Relaxed structures from a DFT study of CNC(CH2)NC adsorbed on Ru(0001)

They can include metastable forms and reference structures, such as a clean host or a free molecule. Learned potentials proposed many of the starting structures, and made any amorphous part.

A slab (C4H2N2Ru64), relaxed in rev-vdW-DF2 with the first 32 atoms held:
72
Lattice="10.8425 0 0 -5.4212 9.3898 0 0 0 25" pbc="T T F"
Ru 0 1.565 6
Ru 2.711 1.565 6
Ru 5.421 1.565 6
Ru 8.132 1.565 6
Ru -1.355 3.912 6
Ru 1.355 3.912 6
Ru 4.066 3.912 6
Ru 6.777 3.912 6
Ru -2.711 6.26 6
Ru 0 6.26 6
Ru 2.711 6.26 6
Ru 5.421 6.26 6
Ru -4.066 8.607 6
Ru -1.355 8.607 6
Ru 1.355 8.607 6
Ru 4.066 8.607 6
Ru 1.355 0.783 8.138
Ru 4.066 0.783 8.138
Ru 6.777 0.783 8.138
Ru 9.487 0.783 8.138
Ru 0 3.13 8.138
Ru 2.711 3.13 8.138
Ru 5.421 3.13 8.138
Ru 8.132 3.13 8.138
Ru -1.355 5.477 8.138
Ru 1.355 5.477 8.138
Ru 4.066 5.477 8.138
Ru 6.777 5.477 8.138
Ru -2.711 7.825 8.138
Ru 0 7.825 8.138
Ru 2.711 7.825 8.138
Ru 5.421 7.825 8.138
Ru 8.149 1.573 10.242
Ru 0.013 1.566 10.273
Ru 2.696 1.572 10.259
Ru 5.454 1.577 10.253
Ru -1.343 3.911 10.273
Ru 1.36 3.909 10.275
Ru 4.086 3.899 10.283
Ru 6.775 3.906 10.274
Ru 0.003 6.235 10.259
Ru -2.714 6.262 10.273
Ru 2.712 6.27 10.284
Ru 5.429 6.257 10.271
Ru -4.056 8.595 10.274
Ru -1.371 8.594 10.269
Ru 1.385 8.615 10.255
Ru 4.064 8.605 10.275
Ru 1.322 0.788 12.319
Ru 3.991 0.79 12.309
Ru 9.512 0.807 12.327
Ru 0.002 3.128 12.332
Ru 8.165 3.138 12.325
Ru 2.679 3.15 12.326
Ru -1.362 5.439 12.317
Ru 1.358 5.433 12.328
Ru 4.069 5.477 12.337
Ru 6.756 5.455 12.342
Ru -0.033 7.748 12.307
Ru 5.393 7.818 12.335
Ru 6.829 0.811 12.445
Ru -2.706 7.823 12.446
Ru 2.744 7.795 12.449
Ru 5.421 3.171 12.452
C 5.413 1.533 13.663
C 1.322 8.609 13.659
N 4.48 0.873 14.397
N 0.282 8.134 14.394
C -0.904 8.868 14.46
C -2.16 8.144 14.604
H -2.047 7.15 15.05
H -2.964 8.741 15.047

A slab (C4H2N2Ru64), relaxed in rev-vdW-DF2 with the first 32 atoms held:
72
Lattice="10.8425 0 0 -5.4212 9.3898 0 0 0 25" pbc="T T F"
Ru 0 1.565 6
Ru 2.711 1.565 6
Ru 5.421 1.565 6
Ru 8.132 1.565 6
Ru -1.355 3.912 6
Ru 1.355 3.912 6
Ru 4.066 3.912 6
Ru 6.777 3.912 6
Ru -2.711 6.26 6
Ru 0 6.26 6
Ru 2.711 6.26 6
Ru 5.421 6.26 6
Ru -4.066 8.607 6
Ru -1.355 8.607 6
Ru 1.355 8.607 6
Ru 4.066 8.607 6
Ru 1.355 0.783 8.138
Ru 4.066 0.783 8.138
Ru 6.777 0.783 8.138
Ru 9.487 0.783 8.138
Ru 0 3.13 8.138
Ru 2.711 3.13 8.138
Ru 5.421 3.13 8.138
Ru 8.132 3.13 8.138
Ru -1.355 5.477 8.138
Ru 1.355 5.477 8.138
Ru 4.066 5.477 8.138
Ru 6.777 5.477 8.138
Ru -2.711 7.825 8.138
Ru 0 7.825 8.138
Ru 2.711 7.825 8.138
Ru 5.421 7.825 8.138
Ru -1.336 3.921 10.237
Ru -0.004 1.563 10.265
Ru 2.719 1.559 10.271
Ru 5.424 1.559 10.294
Ru 8.151 1.566 10.255
Ru 1.371 3.91 10.269
Ru 4.059 3.913 10.274
Ru 6.797 3.917 10.253
Ru -2.712 6.25 10.263
Ru 5.437 6.242 10.277
Ru 0.012 6.262 10.27
Ru 2.715 6.256 10.275
Ru -4.063 8.601 10.268
Ru -1.353 8.605 10.271
Ru 1.357 8.593 10.274
Ru 4.063 8.614 10.276
Ru 1.332 0.776 12.33
Ru 4.031 0.757 12.337
Ru 2.69 3.117 12.327
Ru 0.026 3.153 12.323
Ru -1.324 5.488 12.323
Ru 1.353 5.471 12.327
Ru 4.039 5.49 12.331
Ru -2.729 7.805 12.333
Ru -0.014 7.807 12.327
Ru 2.709 7.788 12.331
Ru 5.421 7.819 12.327
Ru 6.72 0.716 12.367
Ru 9.51 0.751 12.427
Ru 5.341 3.107 12.368
Ru 8.187 3.158 12.42
Ru 6.769 5.51 12.432
C 8.129 1.587 13.679
C 6.802 3.893 13.678
N 7.265 1.207 14.579
N 6.035 3.335 14.575
C 6.34 2.093 15.187
C 5.707 1.729 16.32
H 5.924 0.768 16.778
H 4.982 2.4 16.775

A slab (C4H2N2Ru64), relaxed in rev-vdW-DF2 with the first 32 atoms held:
72
Lattice="10.8425 0 0 -5.4212 9.3898 0 0 0 25" pbc="T T F"
Ru 0 1.565 6
Ru 2.711 1.565 6
Ru 5.421 1.565 6
Ru 8.132 1.565 6
Ru -1.355 3.912 6
Ru 1.355 3.912 6
Ru 4.066 3.912 6
Ru 6.777 3.912 6
Ru -2.711 6.26 6
Ru 0 6.26 6
Ru 2.711 6.26 6
Ru 5.421 6.26 6
Ru -4.066 8.607 6
Ru -1.355 8.607 6
Ru 1.355 8.607 6
Ru 4.066 8.607 6
Ru 1.355 0.783 8.138
Ru 4.066 0.783 8.138
Ru 6.777 0.783 8.138
Ru 9.487 0.783 8.138
Ru 0 3.13 8.138
Ru 2.711 3.13 8.138
Ru 5.421 3.13 8.138
Ru 8.132 3.13 8.138
Ru -1.355 5.477 8.138
Ru 1.355 5.477 8.138
Ru 4.066 5.477 8.138
Ru 6.777 5.477 8.138
Ru -2.711 7.825 8.138
Ru 0 7.825 8.138
Ru 2.711 7.825 8.138
Ru 5.421 7.825 8.138
Ru -1.339 8.598 10.247
Ru 0.012 1.558 10.285
Ru 2.688 1.573 10.253
Ru 5.446 1.561 10.267
Ru 8.138 1.573 10.252
Ru -1.359 3.903 10.251
Ru 1.356 3.905 10.272
Ru 4.071 3.909 10.268
Ru 6.786 3.907 10.278
Ru -2.694 6.24 10.267
Ru -0.003 6.243 10.252
Ru 2.711 6.26 10.267
Ru 5.427 6.258 10.268
Ru -4.084 8.624 10.253
Ru 1.368 8.617 10.252
Ru 4.072 8.611 10.272
Ru 9.453 0.774 12.333
Ru 4.053 0.868 12.306
Ru 8.126 3.134 12.328
Ru -0.009 3.164 12.333
Ru 2.703 3.165 12.321
Ru 5.431 3.175 12.329
Ru 6.743 5.447 12.329
Ru 1.378 5.464 12.333
Ru 4.066 5.477 12.326
Ru -2.79 7.793 12.305
Ru 2.733 7.812 12.333
Ru 5.387 7.814 12.321
Ru 1.377 0.769 12.429
Ru 6.78 0.756 12.444
Ru -1.332 5.487 12.445
Ru 0.075 7.781 12.496
C -1.354 7.071 13.725
C -0.025 9.373 13.725
N 4.346 0.469 14.414
N -2.3 7.74 14.412
C -2.268 9.135 14.485
C 1.904 0.466 14.614
H 2.007 1.47 15.037
H -4.334 9.264 15.038
